Relaxed structures: P21/m HfTe3(001) on P4/nmm WO3(001)

4 cells of HfTe3(001) on 3 of WO3(001), with [010] along [110]; the film is strained by −4.6% and −4.7% in the plane and +3.4% along its normal. The learned potential PET-MAD placed the film on the substrate, for up to three pairs of terminations. DFT then relaxed up to 6 Å on each side of the interface, with the rest of the substrate held and the rest of the film rigid, and the same atoms of each slab alone.

The strained slab of P21/m HfTe3(001) alone (16 Hf and 48 Te atoms), relaxed in r2SCAN+rVV10:
64
Lattice="5.3025 5.3025 0 -10.6049 5.3025 0 0 0 30.72" pbc="T T F"
Te -1.676 1.693 6.686
Te -3.658 3.66 6.697
Te 0.975 4.345 6.686
Te -5.654 5.671 6.685
Te -1.007 6.311 6.697
Te -7.634 7.636 6.696
Te -3.003 8.322 6.685
Te -4.983 10.287 6.697
Hf -1.34 4 8.453
Hf -7.968 5.326 8.453
Hf 1.311 6.651 8.453
Hf -5.317 7.977 8.453
Te 0.648 2.013 9.641
Te -5.979 3.338 9.641
Te 3.3 4.664 9.641
Te -3.328 5.99 9.641
Te -2.667 2.674 10.685
Te -0.016 5.325 10.685
Te -6.643 6.651 10.685
Te -3.992 9.302 10.685
Hf -0.677 0.685 11.879
Hf 1.975 3.337 11.879
Hf -4.653 4.662 11.879
Hf -2.002 7.314 11.879
Te -0.312 3.017 13.63
Te -6.94 4.342 13.63
Te -2.357 4.971 13.605
Te 2.339 5.668 13.63
Te -8.985 6.296 13.605
Te -4.289 6.994 13.63
Te 0.294 7.622 13.605
Te -6.334 8.948 13.605
Te -0.621 0.665 17.127
Te -2.667 2.629 17.079
Te 2.031 3.317 17.127
Te -4.598 4.642 17.127
Te -0.015 5.28 17.079
Te -6.644 6.606 17.079
Te -1.946 7.293 17.127
Te -3.992 9.257 17.079
Hf -2.293 4.947 18.842
Hf -8.921 6.272 18.842
Hf 0.358 7.598 18.842
Hf -6.27 8.923 18.842
Te -0.301 2.962 20.045
Te -6.929 4.288 20.045
Te 2.35 5.614 20.045
Te -4.278 6.939 20.045
Te -3.618 3.623 21.08
Te -0.967 6.275 21.08
Te -7.595 7.6 21.08
Te -4.944 10.252 21.08
Hf -1.633 1.641 22.282
Hf 1.018 4.293 22.282
Hf -5.61 5.618 22.282
Hf -2.958 8.269 22.282
Te 0.677 1.966 24.015
Te -5.951 3.292 24.015
Te -1.286 3.962 24.023
Te 3.328 4.617 24.015
Te -7.914 5.288 24.023
Te -3.3 5.943 24.015
Te 1.366 6.614 24.023
Te -5.262 7.939 24.023
